Relaxed structures: Fm-3m PbTe(100) on Pnma GeSe(100)

4 cells of PbTe(100) on 5 of GeSe(100), with [011] along [001]; the film is strained by +2.8% and −0.7% in the plane and +0.1% along its normal. The learned potential PET-MAD placed the film on the substrate, for up to three pairs of terminations. DFT then relaxed up to 6 Å on each side of the interface, with the rest of the substrate held and the rest of the film rigid, and the same atoms of each slab alone.

The interface (50 Ge, 28 Pb, 50 Se and 28 Te atoms), relaxed in r2SCAN+rVV10:
156
Lattice="0 4.5711 0 -18.9272 0 0 0 0 60.48" pbc="T T F"
Ge -16.094 2.819 6.517
Ge -12.308 2.819 6.517
Ge -8.523 2.819 6.517
Ge -4.737 2.819 6.517
Ge -0.952 2.819 6.517
Se -17.984 4.536 6.729
Se -14.198 4.536 6.729
Se -10.413 4.536 6.729
Se -6.628 4.536 6.729
Se -2.842 4.536 6.729
Se -16.09 2.262 8.99
Se -12.305 2.262 8.99
Se -8.519 2.262 8.99
Se -4.734 2.262 8.99
Se -0.948 2.262 8.99
Ge -17.983 0.552 9.205
Ge -14.198 0.552 9.205
Ge -10.412 0.552 9.205
Ge -6.627 0.552 9.205
Ge -2.841 0.552 9.205
Ge -16.088 4.04 12.033
Ge -12.303 4.04 12.033
Ge -8.517 4.04 12.033
Ge -4.732 4.04 12.033
Ge -0.946 4.04 12.033
Se -17.981 2.337 12.301
Se -14.195 2.337 12.301
Se -10.41 2.337 12.301
Se -6.625 2.337 12.301
Se -2.839 2.337 12.301
Se -16.088 0.052 14.529
Se -12.303 0.052 14.529
Se -8.517 0.052 14.529
Se -4.732 0.052 14.529
Se -0.946 0.052 14.529
Ge -17.981 1.754 14.797
Ge -14.195 1.754 14.797
Ge -10.41 1.754 14.797
Ge -6.625 1.754 14.797
Ge -2.839 1.754 14.797
Ge -16.088 2.817 17.485
Ge -12.303 2.817 17.485
Ge -8.517 2.817 17.485
Ge -4.732 2.817 17.485
Ge -0.946 2.817 17.485
Se -17.981 4.519 17.753
Se -14.195 4.519 17.753
Se -10.41 4.519 17.753
Se -6.625 4.519 17.753
Se -2.839 4.519 17.753
Se -16.088 2.234 19.981
Se -12.303 2.234 19.981
Se -8.517 2.234 19.981
Se -4.732 2.234 19.981
Se -0.946 2.234 19.981
Ge -17.981 0.531 20.249
Ge -14.195 0.531 20.249
Ge -10.41 0.531 20.249
Ge -6.625 0.531 20.249
Ge -2.839 0.531 20.249
Ge -16.088 4.04 22.937
Ge -12.303 4.04 22.937
Ge -8.517 4.04 22.937
Ge -4.732 4.04 22.937
Ge -0.946 4.04 22.937
Se -17.981 2.337 23.205
Se -14.195 2.337 23.205
Se -10.41 2.337 23.205
Se -6.625 2.337 23.205
Se -2.839 2.337 23.205
Se -16.088 0.052 25.433
Se -12.303 0.052 25.433
Se -8.517 0.052 25.433
Se -4.732 0.052 25.433
Se -0.946 0.052 25.433
Ge -17.981 1.754 25.701
Ge -14.195 1.754 25.701
Ge -10.41 1.754 25.701
Ge -6.625 1.754 25.701
Ge -2.839 1.754 25.701
Ge -16.078 2.84 28.544
Ge -12.295 2.832 28.499
Ge -8.494 2.827 28.495
Ge -4.695 2.836 28.506
Ge -0.912 2.843 28.547
Se -14.178 4.549 28.678
Se -10.389 4.541 28.728
Se -6.602 4.543 28.733
Se -17.96 4.554 28.671
Se -2.814 4.551 28.69
Se -12.281 2.259 31.008
Se -8.496 2.256 30.99
Se -4.709 2.259 31.013
Se -16.059 2.261 31.083
Se -0.923 2.26 31.085
Ge -17.953 0.52 31.23
Ge -14.157 0.518 31.202
Ge -10.387 0.539 31.203
Ge -6.605 0.54 31.21
Ge -2.827 0.519 31.215
Pb -6.048 3.203 34.447
Te -17.983 0.836 34.467
Te -13.254 0.84 34.451
Te -3.785 0.85 34.456
Te -8.515 0.853 34.453
Pb -15.515 3.163 34.489
Pb -10.774 3.211 34.45
Pb -1.321 3.16 34.483
Pb -17.958 0.875 37.603
Pb -13.22 0.871 37.574
Pb -8.491 0.863 37.56
Pb -3.765 0.868 37.58
Te -15.619 3.134 37.592
Te -10.886 3.139 37.555
Te -6.151 3.139 37.555
Te -1.421 3.133 37.59
Te -17.985 0.853 40.878
Te -13.253 0.853 40.878
Te -8.521 0.853 40.878
Te -3.789 0.853 40.878
Pb -15.619 3.138 40.878
Pb -10.887 3.138 40.878
Pb -6.155 3.138 40.878
Pb -1.424 3.138 40.878
Pb -17.985 0.853 44.134
Pb -13.253 0.853 44.134
Pb -8.521 0.853 44.134
Pb -3.789 0.853 44.134
Te -15.619 3.138 44.134
Te -10.887 3.138 44.134
Te -6.155 3.138 44.134
Te -1.424 3.138 44.134
Te -17.985 0.853 47.391
Te -13.253 0.853 47.391
Te -8.521 0.853 47.391
Te -3.789 0.853 47.391
Pb -15.619 3.138 47.391
Pb -10.887 3.138 47.391
Pb -6.155 3.138 47.391
Pb -1.424 3.138 47.391
Te -15.62 3.132 50.689
Te -10.888 3.132 50.689
Te -6.157 3.132 50.689
Te -1.425 3.132 50.689
Pb -17.979 0.854 50.785
Pb -13.247 0.854 50.785
Pb -8.515 0.854 50.785
Pb -3.784 0.854 50.785
Pb -15.627 3.155 53.752
Pb -10.895 3.155 53.752
Pb -6.163 3.155 53.752
Pb -1.432 3.155 53.752
Te -17.991 0.856 53.898
Te -13.259 0.856 53.898
Te -8.527 0.856 53.898
Te -3.795 0.856 53.898

The strained slab of Fm-3m PbTe(100) alone (28 Pb and 28 Te atoms), relaxed in r2SCAN+rVV10:
56
Lattice="0 4.5711 0 -18.9272 0 0 0 0 33.6" pbc="T T F"
Te -18.001 0.845 7.052
Te -13.271 0.846 7.053
Te -8.539 0.845 7.053
Te -3.806 0.844 7.053
Pb -15.486 3.14 7.205
Pb -10.754 3.139 7.205
Pb -6.022 3.138 7.205
Pb -1.29 3.138 7.205
Pb -17.959 0.848 10.167
Pb -13.227 0.849 10.166
Pb -8.495 0.849 10.166
Pb -3.764 0.848 10.167
Te -15.633 3.132 10.255
Te -10.901 3.133 10.255
Te -6.17 3.132 10.255
Te -1.438 3.132 10.255
Te -17.956 0.846 13.539
Te -13.224 0.846 13.539
Te -8.492 0.846 13.539
Te -3.761 0.846 13.539
Pb -15.59 3.132 13.539
Pb -10.858 3.132 13.539
Pb -6.127 3.132 13.539
Pb -1.395 3.132 13.539
Pb -17.956 0.846 16.796
Pb -13.224 0.846 16.796
Pb -8.492 0.846 16.796
Pb -3.761 0.846 16.796
Te -15.59 3.132 16.796
Te -10.858 3.132 16.796
Te -6.127 3.132 16.796
Te -1.395 3.132 16.796
Te -17.956 0.846 20.052
Te -13.224 0.846 20.052
Te -8.492 0.846 20.052
Te -3.761 0.846 20.052
Pb -15.59 3.132 20.052
Pb -10.858 3.132 20.052
Pb -6.127 3.132 20.052
Pb -1.395 3.132 20.052
Pb -17.95 0.847 23.447
Pb -13.218 0.847 23.447
Pb -8.486 0.847 23.447
Pb -3.755 0.847 23.447
Te -15.591 3.125 23.35
Te -10.859 3.125 23.35
Te -6.128 3.125 23.35
Te -1.396 3.125 23.35
Pb -15.598 3.148 26.414
Pb -10.866 3.148 26.414
Pb -6.135 3.148 26.414
Pb -1.403 3.148 26.414
Te -17.962 0.85 26.559
Te -13.23 0.85 26.559
Te -8.498 0.85 26.559
Te -3.766 0.85 26.559
